Relaxed crystal structures

MoO3 (I23), relaxed in r2SCAN+U:
{"group": "I23", "cell": {"a": 7.533}, "sites": [["Mo", "8c", 0.2778, 0.2778, 0.2778], ["O", "24f", 0.0031, 0.2807, 0.2103]]}

MoO3 (Im-3), no spin, relaxed in r2SCAN+U:
{"group": "Im-3", "cell": {"a": 7.395}, "sites": [["Mo", "8c", 0.25, 0.25, 0.25], ["O", "24g", 0, 0.2876, 0.2062]]}

MoReO6 (Pn-3), relaxed in r2SCAN+U:
{"group": "Pn-3", "origin": 2, "cell": {"a": 7.487}, "sites": [["Mo", "4b", 0, 0, 0], ["Re", "4c", 0.5, 0.5, 0.5], ["O", "24h", 0.2525, -0.0198, 0.0214]]}

NaMo4O12 (I-42m), relaxed in r2SCAN+U:
{"group": "I-42m", "cell": {"a": 7.399, "c": 7.949}, "sites": [["Na", "2a", 0, 0, 0], ["Mo", "8i", 0.2376, 0.2376, 0.2895], ["O", "8i", 0.2044, 0.2044, 0.4995], ["O", "16j", 0.0014, 0.2518, 0.7926]]}

Mo3ReO12 (P1), relaxed in r2SCAN+U:
{"group": "P1", "cell": {"a": 6.553, "b": 6.554, "c": 6.554, "alpha": 76.17, "beta": 67.62, "gamma": 112.35}, "sites": [["Mo", "1a", 0.2375, 0.7536, 0.7717], ["Mo", "1a", 0.7413, 0.1602, 0.8614], ["Mo", "1a", 0.7453, 0.6678, 0.365], ["Re", "1a", 0.25, 0.25, 0.279], ["O", "1a", 0.0306, 0.4372, 0.8028], ["O", "1a", 0.0372, 0.984, 0.2586], ["O", "1a", 0.1808, 0.9335, 0.5917], ["O", "1a", 0.3078, 0.4858, 0.0437], ["O", "1a", 0.4491, 0.4284, 0.384], ["O", "1a", 0.456, 0.9835, 0.8322], ["O", "1a", 0.5243, 0.2133, 0.1054], ["O", "1a", 0.5285, 0.7731, 0.5375], ["O", "1a", 0.7403, 0.9247, 0.0411], ["O", "1a", 0.7442, 0.4883, 0.6007], ["O", "1a", 0.9595, 0.647, 0.0954], ["O", "1a", 0.9613, 0.199, 0.5382]]}

MoReO6 (P4/nmm), relaxed in r2SCAN+U:
{"group": "P4/nmm", "origin": 2, "cell": {"a": 5.296, "c": 7.694}, "sites": [["Mo", "2c", 0.25, 0.25, 0.2231], ["Re", "2c", 0.25, 0.25, 0.7265], ["O", "2c", 0.25, 0.25, 0.4982], ["O", "2c", 0.25, 0.25, 0.9934], ["O", "8j", 0.0027, 0.0027, 0.7501]]}

Mo3ReO12 (P4), no spin, relaxed in r2SCAN+U:
{"group": "P4", "cell": {"a": 5.17, "c": 8.193}, "sites": [["Mo", "1a", 0, 0, 0.291], ["Re", "1a", 0, 0, 0.7799], ["Mo", "1b", 0.5, 0.5, 0.7009], ["Mo", "1b", 0.5, 0.5, 0.1962], ["O", "1a", 0, 0, 0.5003], ["O", "1a", 0, 0, -0.0134], ["O", "1b", 0.5, 0.5, 0.4947], ["O", "1b", 0.5, 0.5, 0.9874], ["O", "4d", 0.2911, 0.2078, 0.2426], ["O", "4d", 0.2038, 0.2887, 0.7417]]}

Mo3TcO12 (P1), relaxed in r2SCAN+U:
{"group": "P1", "cell": {"a": 6.549, "b": 6.548, "c": 6.555, "alpha": 77.23, "beta": 67.05, "gamma": 112.9}, "sites": [["Mo", "1a", 0.2375, 0.7536, 0.7717], ["Mo", "1a", 0.7386, 0.1555, 0.8694], ["Mo", "1a", 0.7451, 0.6624, 0.3694], ["Tc", "1a", 0.2473, 0.2502, 0.2815], ["O", "1a", 0.038, 0.4349, 0.7999], ["O", "1a", 0.0403, 0.9787, 0.2579], ["O", "1a", 0.1766, 0.9278, 0.5984], ["O", "1a", 0.3101, 0.4816, 0.0496], ["O", "1a", 0.443, 0.4277, 0.3944], ["O", "1a", 0.4466, 0.9792, 0.8444], ["O", "1a", 0.5304, 0.2145, 0.1096], ["O", "1a", 0.534, 0.7788, 0.5404], ["O", "1a", 0.7396, 0.9215, 0.0434], ["O", "1a", 0.7437, 0.4872, 0.6043], ["O", "1a", 0.9529, 0.6346, 0.1003], ["O", "1a", 0.9518, 0.1903, 0.5436]]}

Mo5Re3O24 (P1), relaxed in r2SCAN+U:
{"group": "P1", "cell": {"a": 7.376, "b": 7.371, "c": 7.788, "alpha": 89.99, "beta": 90, "gamma": 90.01}, "sites": [["Re", "1a", 0.25, 0.25, 0.287], ["Mo", "1a", 0.755, 0.7411, 0.7947], ["Re", "1a", 0.7526, 0.7424, 0.2871], ["Re", "1a", 0.7466, 0.2417, 0.7265], ["Mo", "1a", 0.2553, 0.7498, 0.7108], ["Mo", "1a", 0.2463, 0.2492, 0.7945], ["Mo", "1a", 0.2519, 0.7501, 0.2162], ["Mo", "1a", 0.7502, 0.2424, 0.2217], ["O", "1a", 0.0034, 0.2703, 0.231], ["O", "1a", -0.0035, 0.7233, 0.2203], ["O", "1a", -0.0059, 0.2718, 0.7833], ["O", "1a", 0.0015, 0.7183, 0.7867], ["O", "1a", 0.5035, 0.7703, 0.7178], ["O", "1a", 0.5, 0.2166, 0.7322], ["O", "1a", 0.5046, 0.7688, 0.2855], ["O", "1a", 0.4985, 0.2219, 0.282], ["O", "1a", 0.224, -0.0003, 0.2827], ["O", "1a", 0.7782, -0.0072, 0.2805], ["O", "1a", 0.7797, -0.0045, 0.7339], ["O", "1a", 0.2192, -0.0026, 0.7218], ["O", "1a", 0.7191, 0.4895, 0.7814], ["O", "1a", 0.2797, 0.4957, 0.7832], ["O", "1a", 0.2781, 0.4921, 0.2238], ["O", "1a", 0.7243, 0.4978, 0.2322], ["O", "1a", 0.273, 0.2116, 0.0132], ["O", "1a", 0.7183, 0.7728, 0.0128], ["O", "1a", 0.7241, 0.2147, 1.0005], ["O", "1a", 0.2848, 0.783, 1.0017], ["O", "1a", 0.7855, 0.7128, 0.5042], ["O", "1a", 0.2237, 0.2824, 0.5046], ["O", "1a", 0.2181, 0.7096, 0.496], ["O", "1a", 0.7735, 0.2717, 0.5065]]}

VMoO5 (P4/n), relaxed in r2SCAN+U:
{"group": "P4/n", "origin": 2, "cell": {"a": 6.599, "c": 4.314}, "sites": [["V", "2c", 0.25, 0.25, 0.1595], ["Mo", "2b", 0.25, 0.75, 0.5], ["O", "2c", 0.25, 0.25, 0.7892], ["O", "8g", 0.293, 0.5356, 0.2647]]}

Mo3ReO12 (Pc), relaxed in r2SCAN+U:
{"group": "Pn", "cell": {"a": 7.279, "b": 7.311, "c": 8.119, "beta": 89.49}, "sites": [["Re", "2a", 0.25, 0.7556, 0.292], ["Mo", "2a", 0.7555, 0.7443, 0.71], ["Mo", "2a", 0.2551, 0.7497, 0.8037], ["Mo", "2a", 0.7512, 0.7503, 0.21], ["O", "2a", 0.0082, 0.7929, 0.2249], ["O", "2a", 0.002, 0.7094, 0.783], ["O", "2a", 0.0029, 0.2133, 0.2288], ["O", "2a", -0.0016, 0.2884, 0.78], ["O", "2a", 0.2955, -0.0025, 0.2423], ["O", "2a", 0.7106, 0.4932, 0.7623], ["O", "2a", 0.2163, 0.0006, 0.7748], ["O", "2a", 0.7901, 0.5, 0.2376], ["O", "2a", 0.2856, 0.7338, 0.0117], ["O", "2a", 0.7213, 0.7663, 1.0031], ["O", "2a", 0.2864, 0.268, 1.0026], ["O", "2a", 0.7187, 0.231, -0.0009]]}

Mo3ReO12 (P31m), relaxed in r2SCAN+U:
{"group": "P31m", "cell": {"a": 14.711, "c": 3.824}, "sites": [["Re", "3c", 0.2638, 0, 0.08], ["Mo", "3c", 0.7683, 0, 0.0113], ["Mo", "6d", 0.2682, 0.4999, -0.0096], ["O", "3c", 0.2605, 0, 0.5526], ["O", "3c", 0.7625, 0, 0.5409], ["O", "6d", 0.255, 0.5006, 0.5355], ["O", "6d", 0.0998, 0.2124, 0.0467], ["O", "6d", 0.6027, 0.2109, 0.0389], ["O", "6d", 0.3938, 0.1089, 0.0475], ["O", "6d", 0.714, 0.1031, 0.0375]]}

Mo3ReO12 (P21), no spin, relaxed in r2SCAN+U:
{"group": "P2_1", "cell": {"a": 7.317, "b": 7.98, "c": 7.317, "beta": 90.03}, "sites": [["Mo", "2a", 0.0013, 0, 0.4994], ["Mo", "2a", 0.0021, 0.412, 0.9999], ["Mo", "2a", 0.4973, 0.0003, 0.9995], ["Re", "2a", 0.4973, 0.421, 0.499], ["O", "2a", 0.0316, 0.9232, 0.2527], ["O", "2a", 0.0326, 0.21, 0.4675], ["O", "2a", 0.0327, 0.4866, 0.2509], ["O", "2a", 0.034, 0.2027, 0.0319], ["O", "2a", 0.2514, 0.481, 0.9649], ["O", "2a", 0.2521, 0.9296, 0.963], ["O", "2a", 0.2552, 0.9359, 0.5374], ["O", "2a", 0.2566, 0.4858, 0.539], ["O", "2a", 0.4652, 0.2102, 0.4689], ["O", "2a", 0.4649, 0.9319, 0.2545], ["O", "2a", 0.4661, 0.2106, 0.0287], ["O", "2a", 0.4658, 0.4909, 0.2575]]}
